Relaxed surfaces of V12Co8ZnSi3 (R-3m)

Miller indices refer to the conventional cell with roughly a = 7.5 Å, c = 18.3 Å. A slab's termination, or an adsorbate's site, needn't be the most stable one. Unless it was free, the lattice is the bulk crystal's, which may come from another functional.

A (01-12) slab (16 Co, 6 Si, 24 V and 2 Zn atoms, net moment 22.5 μB), relaxed in r2SCAN with the first 19 atoms held:
48
Lattice="7.4546 0 0 0 7.4719 0 0 0 24.5396" pbc="T T F"
Co 4.284 3.736 10.314
Co 6.885 3.736 10.261
Si 5.582 1.868 10.659
Si 5.582 5.604 10.659
Co 6.881 0 11.005
Co 4.28 0 11.057
V 1.847 0 11.389
V 0.406 2.283 11.982
V 3.302 2.274 11.973
V 0.406 5.189 11.982
V 3.302 5.198 11.973
V 5.584 3.736 12.557
Co 5.537 1.341 12.899
Co 5.537 6.131 12.899
Si 3.71 0 13.298
Zn 7.437 0 13.298
Co 1.883 1.341 13.697
Co 1.883 6.131 13.697
V 1.836 3.736 14.038
Co 1.743 2.411 7.692
Co 1.743 5.061 7.692
V 2.144 0 7.829
Zn 3.731 3.736 7.797
Si 7.369 3.736 7.995
Co 5.586 2.378 8.444
Co 5.586 5.094 8.444
V 5.46 0 8.84
V 0.407 1.448 9.311
V 0.407 6.024 9.311
V 3.28 1.544 9.385
V 3.28 5.928 9.385
V 1.84 3.736 9.985
V 4.086 2.299 14.506
V 4.086 5.173 14.506
V 7.048 2.249 14.663
V 7.048 5.222 14.663
V 5.666 0 15.199
Co 0.651 0 15.588
Co 3.167 0 15.579
Si 1.916 1.889 16.005
Si 1.916 5.583 16.005
Co 3.245 3.736 16.323
V 5.787 3.736 16.262
Co 0.641 3.736 16.504
V 4.495 1.577 16.747
V 4.495 5.895 16.747
V 7.036 1.415 17.184
V 7.036 6.057 17.184

A (10-11) slab (32 Co, 12 Si, 48 V and 4 Zn atoms, net moment 38.7 μB), relaxed in r2SCAN with the first 34 atoms held:
96
Lattice="7.4719 0 0 0 12.9017 0 0 0 26.7569" pbc="T T F"
Co 2.395 0.724 12.053
Co 5.077 0.724 12.053
Co 0 4.946 12.084
Co 1.341 7.175 12.053
Co 6.131 7.175 12.053
Co 3.736 11.397 12.084
V 0 0.472 12.288
V 1.453 2.976 12.276
V 6.018 2.976 12.276
V 3.736 6.923 12.288
V 2.283 9.427 12.276
V 5.189 9.427 12.276
Co 3.736 4.34 12.515
Co 0 10.79 12.515
Zn 3.736 2.144 13.378
Si 1.868 5.369 13.378
Si 5.604 5.369 13.378
Zn 0 8.594 13.378
Si 1.868 11.82 13.378
Si 5.604 11.82 13.378
Co 0 6.398 14.242
Co 3.736 12.849 14.242
V 1.453 1.311 14.481
V 6.018 1.311 14.481
V 0 3.815 14.469
V 2.283 7.762 14.481
V 5.189 7.762 14.481
V 3.736 10.266 14.469
Co 2.395 3.563 14.703
Co 5.077 3.563 14.703
Co 3.736 5.792 14.673
Co 1.341 10.014 14.703
Co 6.131 10.014 14.703
Co 0 12.243 14.673
Zn 0 4.397 6.991
Si 1.794 1.056 7.484
Si 5.678 1.056 7.484
Co 0 2.233 7.939
V 2.278 3.534 8.25
V 5.194 3.534 8.25
Co 3.736 8.594 8.358
Co 3.736 1.569 8.474
Co 1.289 5.725 8.569
Co 6.183 5.725 8.569
Co 0 7.842 8.579
Co 2.503 12.145 8.622
Co 4.969 12.145 8.622
V 0 12.572 8.719
V 3.736 5.792 8.875
V 1.401 9.922 8.912
V 6.071 9.922 8.912
V 0 3.825 9.786
V 2.294 7.701 9.922
V 5.178 7.701 9.922
V 1.437 1.603 9.999
V 6.035 1.603 9.999
V 3.736 10.322 9.952
Si 3.736 0.136 10.31
Si 0 6.43 10.364
V 3.736 2.75 10.646
V 1.456 11.668 10.743
V 6.016 11.668 10.743
V 2.213 5.032 10.756
V 5.259 5.032 10.756
V 0 9.073 10.781
V 3.736 1.578 16.048
V 1.449 5.507 16.027
V 6.023 5.507 16.027
V 0 8.115 15.983
V 2.216 12.14 16.006
V 5.256 12.14 16.006
Si 0 10.756 16.394
Si 3.736 4.171 16.458
V 1.432 2.669 16.78
V 6.04 2.669 16.78
V 3.736 6.83 16.848
V 2.266 9.48 16.843
V 5.206 9.48 16.843
V 0 0.472 16.886
V 1.422 7.234 17.924
V 6.05 7.234 17.924
V 3.736 11.304 17.883
V 0 4.575 18.103
Co 2.425 4.933 18.148
Co 5.047 4.933 18.148
Co 0 9.321 18.153
Co 1.229 11.558 18.198
Co 6.243 11.558 18.198
Co 3.736 2.703 18.255
V 2.316 0.726 18.447
V 5.156 0.726 18.447
Co 3.736 8.664 18.4
Co 0 1.857 18.783
Si 1.778 3.123 19.305
Si 5.694 3.123 19.305
Zn 3.736 6.458 19.473

A (0001) slab (16 Co, 6 Si, 24 V and 2 Zn atoms, net moment 42.5 μB), relaxed in r2SCAN with the first 17 atoms held:
48
Lattice="7.4719 0 0 -3.736 6.4709 0 0 0 25.3542" pbc="T T F"
V 0 1.678 11.163
V -2.283 5.632 11.163
V 2.283 5.632 11.163
Zn 0 4.314 11.579
V 3.736 0.479 11.995
V 2.283 2.996 11.995
V 5.189 2.996 11.995
Co 0 2.766 13.36
Co -1.341 5.088 13.36
Co 1.341 5.088 13.36
V 1.462 0.844 13.519
V 6.01 0.844 13.519
V 3.736 4.782 13.519
Co 3.736 2.157 13.787
Si 3.736 0 14.618
Si -1.868 3.235 14.618
Si 1.868 3.235 14.618
Co 1.251 0.722 7.163
Co 6.221 0.722 7.163
Co 3.736 5.027 7.163
V 3.736 0.573 7.626
V 2.364 2.949 7.626
V 5.108 2.949 7.626
Co 0 4.314 7.62
Si 0 2.148 8.508
Si -1.876 5.397 8.508
Si 1.876 5.397 8.508
Co 0 0 9.337
V 2.26 1.305 9.625
V 5.212 1.305 9.625
V 3.736 3.861 9.625
Co -1.297 3.565 9.793
Co 1.297 3.565 9.793
Co 0 5.812 9.793
Co 0 4.314 15.443
V 0 1.688 15.76
V -2.274 5.627 15.76
V 2.274 5.627 15.76
Co 2.479 1.431 15.924
Co 4.993 1.431 15.924
Co 3.736 3.608 15.924
V -1.476 3.462 17.204
V 1.476 3.462 17.204
V 0 6.018 17.204
V 1.346 0.777 17.877
V 6.126 0.777 17.877
V 3.736 4.916 17.877
Zn 3.736 2.157 17.999

A (11-20) slab (24 Co, 9 Si, 36 V and 3 Zn atoms, net moment 32.9 μB), relaxed in r2SCAN with the first 24 atoms held:
72
Lattice="7.4546 0 0 -0.0347 10.5546 0 0 0 24.4272" pbc="T T F"
Co 5.628 0.399 11.016
Co 1.792 10.155 11.016
V 0.406 3.962 11.129
V 3.302 3.952 11.137
V 4.118 6.602 11.137
V 7.014 6.593 11.129
Si 5.582 2.639 11.543
Si 1.838 7.916 11.543
V 0.408 1.325 11.949
V 7.011 9.23 11.949
V 3.304 1.315 11.958
V 4.116 9.239 11.958
Co 5.537 4.878 12.07
Co 1.883 5.677 12.07
V 5.581 0.741 13.411
Co 4.28 3.037 13.411
Co 6.881 2.984 13.411
V 1.847 3.369 13.411
Zn -0.017 5.277 13.411
Si 3.71 5.277 13.411
V 5.573 7.186 13.411
Co 3.14 7.518 13.411
Co 0.539 7.57 13.411
V 1.839 9.814 13.411
Co 6.105 4.928 7.169
Co 1.315 5.627 7.169
V 0.537 1.422 7.525
V 3.414 1.36 7.524
V 6.883 9.132 7.525
V 4.006 9.195 7.524
Si 5.59 2.747 7.749
Si 1.83 7.808 7.749
Co 5.675 0.462 8.244
Co 1.744 10.092 8.244
V 3.109 3.994 8.251
V 4.311 6.561 8.251
V 0.446 3.952 8.518
V 6.973 6.603 8.518
V 5.548 4.542 9.619
V 1.872 6.013 9.619
Si 0 0 9.677
Zn 3.727 0 9.669
V 1.876 1.848 9.668
Co 6.833 2.206 9.708
Co 4.302 2.288 9.668
Co 0.587 8.348 9.708
Co 3.118 8.267 9.668
V 5.544 8.706 9.668
Co 5.539 4.876 14.682
Co 1.881 5.678 14.682
V 0.443 1.281 14.799
V 6.976 9.274 14.799
V 3.358 1.298 14.897
V 4.062 9.257 14.897
Si 5.623 2.66 15.286
Si 1.797 7.894 15.286
V 0.378 4.007 15.664
V 3.337 4.003 15.674
V 7.042 6.548 15.664
V 4.083 6.552 15.674
Co 5.565 0.456 15.929
Co 1.855 10.098 15.929
V 1.766 2.006 16.847
V 5.654 8.548 16.847
Si 0 0 17.101
Co 4.232 2.371 17.065
V 5.662 4.796 17.083
V 1.758 5.759 17.083
Co 3.188 8.183 17.065
Co 6.887 2.297 17.166
Co 0.533 8.257 17.166
Zn 3.727 0 17.385

A (10-14) slab (24 Co, 9 Si, 36 V and 3 Zn atoms, net moment 40.8 μB), relaxed in r2SCAN with the first 24 atoms held:
72
Lattice="7.4719 0 0 0 10.5546 0 0 0 24.4802" pbc="T T F"
Co 0 7.569 11.007
Co 3.736 8.312 11.009
V 1.462 1.324 11.159
V 6.01 1.324 11.159
V 2.283 3.96 11.152
V 5.189 3.96 11.152
Si 3.736 0 11.571
Zn 0 5.277 11.571
V 2.283 6.594 11.99
V 5.189 6.594 11.99
V 1.462 9.231 11.984
V 6.01 9.231 11.984
Co 3.736 2.242 12.134
Co 0 2.986 12.135
Co 2.395 0.405 13.397
Co 5.077 0.405 13.397
V 0 0.747 13.443
Si 1.868 2.645 13.435
Si 5.604 2.645 13.435
V 3.736 4.543 13.427
V 0 7.192 13.429
V 3.736 8.652 13.44
Co 1.341 4.884 13.473
Co 6.131 4.884 13.473
Co 0 3.072 7.322
Co 3.736 2.489 7.425
V 2.31 6.604 7.532
V 5.162 6.604 7.532
Zn 3.736 0.114 7.572
Si 0 5.354 7.665
V 1.37 9.346 7.654
V 6.102 9.346 7.654
V 2.275 4.099 8.223
V 5.196 4.099 8.223
Co 0 7.536 8.369
Co 3.736 8.391 8.382
V 1.342 1.495 8.565
V 6.13 1.495 8.565
V 3.736 1.889 9.653
V 0 3.46 9.697
Co 1.3 5.693 9.662
Co 6.172 5.693 9.662
V 3.736 6.086 9.679
Si 1.867 7.92 9.715
Si 5.604 7.92 9.715
V 0 9.83 9.739
Co 2.478 10.153 9.697
Co 4.994 10.153 9.697
Co 3.736 2.31 14.686
Co 0 3.059 14.706
V 2.296 6.669 14.847
V 5.176 6.669 14.847
V 1.428 9.195 14.821
V 6.044 9.195 14.821
Zn 3.736 0.062 15.324
Si 0 5.309 15.301
V 2.257 3.94 15.675
V 5.215 3.94 15.675
V 1.459 1.269 15.753
V 6.013 1.269 15.753
Co 0 7.486 15.928
Co 3.736 8.414 16.034
V 3.736 5.955 16.92
V 0 3.246 16.979
V 0 9.851 16.967
V 3.736 2.304 17.136
Co 1.356 5.618 17.131
Co 6.115 5.618 17.131
Si 1.85 7.927 17.159
Si 5.622 7.927 17.159
Co 2.394 10.224 17.241
Co 5.077 10.224 17.241

A (01-15) slab (32 Co, 12 Si, 48 V and 4 Zn atoms, net moment 46.1 μB), relaxed in r2SCAN with the first 33 atoms held:
96
Lattice="7.4719 0 0 3.736 12.3803 0 0 0 27.1415" pbc="T T F"
V 6.01 6.548 11.83
V 8.934 6.548 11.83
Co 7.472 2.577 11.851
Si 1.868 3.925 12.046
Si 5.604 3.925 12.046
Zn 3.736 10.115 12.046
Co 3.736 5.273 12.241
V 2.274 1.302 12.263
V 5.198 1.302 12.263
Co 7.472 4.952 12.912
V 3.736 7.615 12.978
V 6.018 9.171 13.056
V 8.925 9.171 13.056
Co 5.077 11.664 13.218
Co 9.867 11.664 13.218
V 7.472 11.476 13.506
Si 7.472 1.106 13.635
V 3.736 3.117 13.764
Co 1.341 2.929 14.053
Co 6.131 2.929 14.053
V 2.283 5.422 14.215
V 5.189 5.422 14.215
V 7.472 6.978 14.292
Co 3.736 9.641 14.358
V 2.274 0.911 15.008
V 5.198 0.911 15.008
Co 7.472 9.32 15.029
Zn 7.472 4.478 15.224
Si 5.604 10.668 15.224
Si 9.34 10.668 15.224
V 5.198 8.045 15.44
V 9.746 8.045 15.44
Co 3.736 12.016 15.419
Si 3.736 0.015 7.484
Co 2.267 1.717 7.754
Co 5.205 1.717 7.754
V 7.472 2.356 7.901
V 6.095 4.604 7.907
V 8.848 4.604 7.907
Co 7.472 8.329 8.023
V 3.736 5.926 8.068
Zn 3.736 3.374 8.558
Co 3.736 8.204 8.715
Si 5.587 9.543 8.802
Si 9.357 9.543 8.802
Co 7.472 10.728 8.917
V 5.313 12.226 8.906
V 9.631 12.226 8.906
V 6.017 6.907 9.117
V 8.927 6.907 9.117
Co 3.736 10.626 9.648
V 1.535 2.478 9.917
V 5.937 2.478 9.917
Co 2.479 4.861 10.043
Co 4.993 4.861 10.043
V 3.736 0.711 10.105
V 7.472 4.666 10.257
Si 3.736 6.747 10.473
V 7.472 8.671 10.524
Co 5.063 8.571 10.867
Co 9.881 8.571 10.867
V 7.472 0.26 11.135
Co 3.736 2.948 11.102
V 6.06 10.934 11.051
V 8.884 10.934 11.051
V 7.472 1.943 16.099
V 2.338 3.637 16.207
V 5.134 3.637 16.207
Co 7.472 11.657 16.172
Co 6.124 6.032 16.394
Co 8.82 6.032 16.394
V 3.736 5.888 16.785
Si 7.472 7.838 16.799
V 3.736 9.893 17.001
Co 6.216 9.727 17.226
Co 8.728 9.727 17.226
V 3.736 1.353 17.323
V 5.24 12.093 17.383
V 9.704 12.093 17.383
Co 7.472 4.053 17.601
V 1.473 2.418 18.223
V 5.999 2.418 18.223
V 5.186 7.661 18.174
V 9.758 7.661 18.174
Co 3.736 3.649 18.307
Si 1.885 5.025 18.471
Si 5.587 5.025 18.471
Co 7.472 6.388 18.563
Zn 7.472 11.207 18.72
V 7.472 8.664 19.203
Co 3.736 6.19 19.277
V 5.096 9.959 19.346
V 9.848 9.959 19.346
V 3.736 12.299 19.314
Co 2.516 0.794 19.372
Co 4.956 0.794 19.372

A (11-23) slab (32 Co, 12 Si, 48 V and 4 Zn atoms, net moment 42.9 μB), relaxed in r2SCAN with the first 33 atoms held:
96
Lattice="7.4546 0 0 -3.7099 12.3882 0 0 0 27.1566" pbc="T T F"
V -0.406 6.383 11.837
V 4.153 6.387 11.824
Co -1.883 10.391 11.845
Si 1.872 2.814 12.055
Zn 0.017 9.008 12.055
Si 3.745 9.008 12.055
Co 1.918 7.625 12.264
V 0.441 11.634 12.272
V 3.336 11.63 12.285
V 1.871 5.313 12.976
Co -1.883 7.965 12.987
V 4.153 3.741 13.07
V -0.406 3.753 13.075
Co 0.574 1.271 13.163
Co 3.175 1.294 13.211
V 5.607 1.435 13.511
Si -1.838 11.822 13.646
V 1.882 9.821 13.781
Co -0.539 9.985 14.129
Co 4.315 9.963 14.081
V 0.441 7.503 14.217
V 3.336 7.515 14.222
Co 1.918 3.291 14.305
V 5.619 5.944 14.316
Co 5.572 3.631 15.028
V 0.443 12.015 15.007
V 3.339 12.011 15.02
Zn 0.017 2.248 15.238
Si 3.745 2.248 15.238
Si -1.838 8.442 15.238
Co 1.918 0.865 15.447
V 0.441 4.874 15.455
V 3.336 4.87 15.468
Si 5.573 0.48 7.478
Co 3.265 11.095 7.732
Co 0.535 11.029 7.758
V 4.296 8.421 7.94
V -0.383 8.486 7.873
V -1.842 10.739 7.905
Co 5.695 4.543 8.035
V 1.904 7.063 8.035
Zn 3.664 3.308 8.542
Co 1.825 4.796 8.717
Si 1.936 9.529 8.722
Si 0.085 3.333 8.832
V 0.312 0.67 8.856
V 3.455 0.592 8.959
Co 5.657 2.125 8.979
V -0.375 6.038 9.145
V 4.154 5.979 9.1
Co 1.881 2.315 9.793
V -0.337 10.464 9.927
V 4.101 10.497 9.928
Co 0.632 8.043 10.012
V 1.94 12.131 9.997
Co 3.15 8.058 10.059
V -1.848 8.258 10.256
V 5.587 4.203 10.479
Si 1.896 6.174 10.485
Co 0.581 4.326 10.901
Co 3.18 4.299 10.866
V -0.438 1.972 11.048
V 4.181 1.974 11.049
V 1.852 0.303 11.143
Co 1.898 10.001 11.069
V -1.82 10.98 16.125
Co 5.573 1.221 16.223
V 0.472 9.279 16.22
V 3.327 9.28 16.238
Co -0.531 6.941 16.39
Co 4.299 6.947 16.413
Si 5.596 5.092 16.814
V 1.909 7.082 16.857
V 1.89 3.003 17.058
Co 4.35 3.191 17.226
Co -0.599 3.217 17.261
V 0.387 0.839 17.39
V 3.373 0.838 17.395
V 1.864 11.548 17.413
Co -1.845 8.876 17.493
V 0.4 5.26 18.154
V 3.319 5.264 18.207
Co 1.818 9.322 18.221
V 4.109 10.633 18.218
V -0.441 10.593 18.328
Si 0.006 7.951 18.482
Si 5.614 1.786 18.606
Co -1.799 6.503 18.581
Zn 3.747 7.967 18.722
V 5.598 4.227 19.247
V 1.861 0.681 19.344
Co 1.777 6.674 19.318
V 0.51 2.947 19.389
V 3.29 2.894 19.393
Co 0.665 12.362 19.411
Co 3.095 12.367 19.421

A (02-21) slab (32 Co, 12 Si, 48 V and 4 Zn atoms, net moment 41.2 μB), relaxed in r2SCAN with the first 33 atoms held:
96
Lattice="7.4719 0 0 -3.736 12.3489 0 0 0 27.1803" pbc="T T F"
V 2.283 2.419 11.836
V 5.189 2.419 11.836
Co 3.736 6.366 11.816
Si 1.868 5.044 12.059
Si 5.604 5.044 12.059
Si 3.736 11.219 12.059
Co 0 3.723 12.301
V -1.453 7.669 12.281
V 1.453 7.669 12.281
V 0 1.37 12.988
Co 3.736 4.037 12.975
V -1.462 12.154 13.082
V 1.462 12.154 13.082
Co -2.395 9.738 13.2
Co 2.395 9.738 13.2
V 0 9.841 13.529
Zn 3.736 7.849 13.651
V 0 5.857 13.774
Co 2.395 5.96 14.103
Co 5.077 5.96 14.103
V 1.462 3.544 14.221
V 6.01 3.544 14.221
V 3.736 1.979 14.315
Co 3.736 11.661 14.328
V -1.453 8.028 15.022
V 1.453 8.028 15.022
Co 0 11.975 15.002
Si 3.736 4.479 15.244
Si -1.868 10.654 15.244
Si 1.868 10.654 15.244
V 1.453 0.93 15.467
V 6.018 0.93 15.467
Co 3.736 9.332 15.487
Zn 0 9.067 7.209
Co -1.362 7.098 7.711
Co 1.362 7.098 7.711
V 2.37 4.554 7.921
V 5.102 4.554 7.921
V 0 3.113 7.989
V 3.736 6.96 7.987
Co 3.736 0.584 8.06
Co 0 0.752 8.595
Si 0 5.525 8.717
Si -1.883 11.771 8.822
Si 1.883 11.771 8.822
V -2.116 9.135 8.975
V 2.116 9.135 8.975
V 2.267 2.085 9.133
V 5.205 2.085 9.133
Co 0 10.568 9.059
V 0 8.032 9.704
Co 3.736 10.779 9.767
V 2.173 6.527 9.938
V 5.299 6.527 9.938
Co 1.289 4.106 10.051
Co 6.183 4.106 10.051
V 3.736 4.316 10.271
V 3.736 0.296 10.549
Zn 0 2.188 10.471
Co 1.345 0.324 10.931
Co 6.126 0.324 10.931
Co 0 6.039 11.125
V 3.736 8.668 11.088
V -1.419 10.359 11.077
V 1.419 10.359 11.077
V -1.425 5.332 16.219
V 1.425 5.332 16.219
V 3.736 7.03 16.163
Co 0 9.65 16.185
Co 2.376 3.022 16.386
Co 5.096 3.022 16.386
Zn 3.736 1.162 16.832
V 0 3.111 16.802
V 3.736 11.394 17.075
Co -1.272 11.571 17.247
Co 1.272 11.571 17.247
V 0 7.567 17.417
V -2.227 9.238 17.395
V 2.227 9.238 17.395
Co 3.736 4.89 17.534
V 1.451 1.306 18.185
V 6.021 1.306 18.185
Co 0 5.298 18.253
V 2.244 6.612 18.259
V 5.228 6.612 18.259
Si 1.854 3.977 18.5
Si 5.618 3.977 18.5
Si 0 10.172 18.596
Co 3.736 2.63 18.697
V 3.736 0.259 19.267
Co 0 2.804 19.29
V 3.736 9.045 19.334
Co -1.221 8.381 19.423
Co 1.221 8.381 19.423
V -2.346 11.296 19.398
V 2.346 11.296 19.398
